Relaxed structures: Fm-3m Cu(111) on P-1 Te3SeO8(001)

12 cells of Cu(111) on 2 of Te3SeO8(001), with [10-1] along [100]; the film is strained by −1.4% and −4.5% in the plane and +1.8% along its normal. The learned potential PET-MAD placed the film on the substrate, for up to three pairs of terminations. DFT then relaxed up to 6 Å on each side of the interface, with the rest of the substrate held and the rest of the film rigid, and the same atoms of each slab alone.

The interface (Cu72O64Se8Te24), relaxed in r2SCAN+rVV10:
168
Lattice="4.8199 0 0 -0.0708 12.9231 0 0 0 48" pbc="T T F"
O 1.799 0.984 7.327
O 4.173 7.446 7.327
Se 3.031 2.131 7.597
Se 0.585 8.593 7.597
O 2.147 3.495 8.155
O 4.522 9.957 8.155
O 4.732 5.043 8.728
Te 3.139 6.082 8.685
O 2.287 11.505 8.728
Te 0.693 12.543 8.685
O 3.801 1.571 8.999
O 1.355 8.032 8.999
Te 0.901 3.761 9.975
Te 3.275 10.222 9.975
O 1.283 0.805 10.12
O 3.658 7.267 10.12
O 2.183 5.163 10.235
O 4.557 11.625 10.235
Te 2.824 1.002 11.329
Te 0.379 7.464 11.329
O 2.338 2.853 11.377
O 4.712 9.315 11.377
O 0.041 4.709 11.547
O 2.415 11.17 11.547
O 1.693 0.482 12.798
O 4.068 6.943 12.798
O 4.238 2.311 12.92
O 1.793 8.773 12.92
Te 3.732 4.142 13
Te 1.287 10.604 13
O 4.357 0.017 14.086
O 1.912 6.478 14.086
O 0.45 4.356 14.186
O 2.825 10.818 14.186
Te 0.82 1.391 14.354
Te 3.194 7.853 14.354
O 2.76 3.561 15.311
O 0.315 10.023 15.311
O 1.817 0.091 15.56
Te 0.967 5.529 15.611
O 4.191 6.553 15.56
Te 3.342 11.991 15.611
O 4.395 1.631 16.195
O 1.949 8.092 16.195
Se 3.497 3.005 16.746
Se 1.052 9.466 16.746
O 4.746 4.161 16.99
O 2.301 10.622 16.99
O 1.991 5.749 18.499
O 4.366 12.21 18.499
Se 0.866 0.443 18.743
Se 3.24 6.905 18.743
O 4.788 1.817 19.294
O 2.343 8.279 19.294
O 2.546 3.357 19.929
Te 0.95 4.381 19.878
O 0.101 9.818 19.929
Te 3.325 10.842 19.878
O 3.977 6.348 20.178
O 1.532 12.81 20.178
Te 3.543 2.057 21.134
Te 1.098 8.518 21.134
O 1.467 5.554 21.303
O 3.842 12.015 21.303
O 0.006 3.431 21.403
O 2.38 9.893 21.403
Te 3.005 5.767 22.489
Te 0.56 12.229 22.489
O 0.124 1.137 22.569
O 2.499 7.598 22.569
O 2.67 2.966 22.691
O 0.224 9.428 22.691
O 1.875 5.205 23.935
O 4.253 11.674 23.93
O 2.025 0.618 24.093
Te 1.516 2.462 24.137
O 4.403 7.068 24.112
Te 3.922 8.922 24.163
O 2.123 11.236 25.231
O 4.58 4.75 25.281
O 3.014 2.693 25.376
O 0.628 9.155 25.361
Te 1.023 6.183 25.494
Te 3.389 12.653 25.475
O 0.48 1.907 26.423
O 2.95 8.405 26.451
O 4.392 11.387 26.732
Te 3.583 3.871 26.794
O 2.031 4.947 26.758
Te 1.168 10.367 26.778
O 4.593 6.439 27.246
O 2.121 12.912 27.23
Se 1.196 1.265 27.834
Se 3.691 7.778 27.852
O 0.137 8.936 28.131
O 2.365 2.48 28.19
Cu 1.661 2.942 30.346
Cu 0.37 9.371 30.274
Cu 0.454 0.757 30.386
Cu 4.068 2.925 30.435
Cu 0.405 5.078 30.396
Cu 2.821 5.076 30.436
Cu 1.583 11.526 30.394
Cu 3.99 11.53 30.394
Cu 2.873 0.741 30.453
Cu 1.579 7.21 30.463
Cu 3.98 7.206 30.484
Cu 2.772 9.383 30.465
Cu 1.645 1.513 32.461
Cu 4.058 1.504 32.481
Cu 0.443 3.655 32.464
Cu 2.839 3.651 32.483
Cu 1.616 5.81 32.498
Cu 4.03 5.805 32.51
Cu 0.388 7.987 32.476
Cu 2.798 7.967 32.517
Cu 1.568 10.118 32.463
Cu 4.002 10.118 32.461
Cu 0.372 12.28 32.467
Cu 2.781 12.265 32.486
Cu 2.792 10.837 34.548
Cu 1.648 0.073 34.557
Cu 4.06 0.071 34.563
Cu 0.437 2.223 34.561
Cu 2.846 2.22 34.564
Cu 1.631 4.376 34.567
Cu 4.044 4.372 34.559
Cu 0.413 6.538 34.567
Cu 2.822 6.532 34.578
Cu 1.599 8.691 34.57
Cu 4.012 8.691 34.572
Cu 0.383 10.843 34.559
Cu 0.45 0.833 36.654
Cu 2.86 0.833 36.654
Cu 1.643 2.986 36.654
Cu 4.053 2.986 36.654
Cu 0.426 5.14 36.654
Cu 2.836 5.14 36.654
Cu 1.619 7.294 36.654
Cu 4.029 7.294 36.654
Cu 0.403 9.448 36.654
Cu 2.813 9.448 36.654
Cu 1.596 11.602 36.654
Cu 4.006 11.602 36.654
Cu 1.659 1.58 38.718
Cu 4.069 1.58 38.718
Cu 0.442 3.734 38.718
Cu 2.852 3.734 38.718
Cu 1.635 5.888 38.718
Cu 4.045 5.888 38.718
Cu 0.418 8.042 38.718
Cu 2.828 8.042 38.718
Cu 1.612 10.195 38.718
Cu 4.021 10.195 38.718
Cu 0.395 12.349 38.718
Cu 2.805 12.349 38.718
Cu 1.67 0.168 40.787
Cu 4.08 0.168 40.787
Cu 0.453 2.322 40.787
Cu 2.863 2.322 40.787
Cu 1.647 4.476 40.787
Cu 4.056 4.476 40.787
Cu 0.43 6.63 40.787
Cu 2.84 6.63 40.787
Cu 1.623 8.784 40.787
Cu 4.033 8.784 40.787
Cu 0.406 10.938 40.787
Cu 2.816 10.938 40.787

The strained slab of Fm-3m Cu(111) alone (Cu72), relaxed in r2SCAN+rVV10:
72
Lattice="4.8199 0 0 -0.0708 12.9231 0 0 0 24" pbc="T T F"
Cu 0.404 0.776 6.786
Cu 2.814 0.776 6.787
Cu 1.598 2.93 6.786
Cu 4.008 2.93 6.787
Cu 0.381 5.084 6.786
Cu 2.791 5.084 6.786
Cu 1.574 7.238 6.786
Cu 3.984 7.238 6.786
Cu 0.357 9.392 6.786
Cu 2.767 9.392 6.787
Cu 1.55 11.546 6.786
Cu 3.96 11.546 6.786
Cu 1.613 1.53 8.86
Cu 4.022 1.53 8.86
Cu 0.396 3.684 8.86
Cu 2.806 3.684 8.86
Cu 1.589 5.838 8.86
Cu 3.999 5.838 8.86
Cu 0.372 7.992 8.86
Cu 2.782 7.991 8.86
Cu 1.565 10.145 8.86
Cu 3.975 10.145 8.86
Cu 0.348 12.299 8.86
Cu 2.758 12.299 8.86
Cu 1.628 0.101 10.945
Cu 4.038 0.101 10.945
Cu 0.412 2.255 10.945
Cu 2.822 2.255 10.945
Cu 1.605 4.409 10.945
Cu 4.015 4.409 10.945
Cu 0.388 6.563 10.945
Cu 2.798 6.563 10.945
Cu 1.581 8.716 10.945
Cu 3.991 8.716 10.945
Cu 0.365 10.87 10.945
Cu 2.775 10.87 10.945
Cu 0.427 0.865 13.037
Cu 2.837 0.865 13.037
Cu 1.62 3.019 13.037
Cu 4.03 3.019 13.037
Cu 0.404 5.173 13.037
Cu 2.813 5.173 13.037
Cu 1.597 7.327 13.037
Cu 4.007 7.327 13.037
Cu 0.38 9.48 13.037
Cu 2.79 9.48 13.037
Cu 1.573 11.634 13.037
Cu 3.983 11.634 13.037
Cu 1.636 1.612 15.101
Cu 4.046 1.612 15.101
Cu 0.419 3.766 15.101
Cu 2.829 3.766 15.101
Cu 1.612 5.92 15.101
Cu 4.022 5.92 15.101
Cu 0.396 8.074 15.101
Cu 2.805 8.074 15.101
Cu 1.589 10.228 15.101
Cu 3.999 10.228 15.101
Cu 0.372 12.382 15.101
Cu 2.782 12.382 15.101
Cu 1.647 0.201 17.17
Cu 4.057 0.201 17.17
Cu 0.431 2.355 17.17
Cu 2.841 2.355 17.17
Cu 1.624 4.508 17.17
Cu 4.034 4.508 17.17
Cu 0.407 6.662 17.17
Cu 2.817 6.662 17.17
Cu 1.6 8.816 17.17
Cu 4.01 8.816 17.17
Cu 0.383 10.97 17.17
Cu 2.793 10.97 17.17
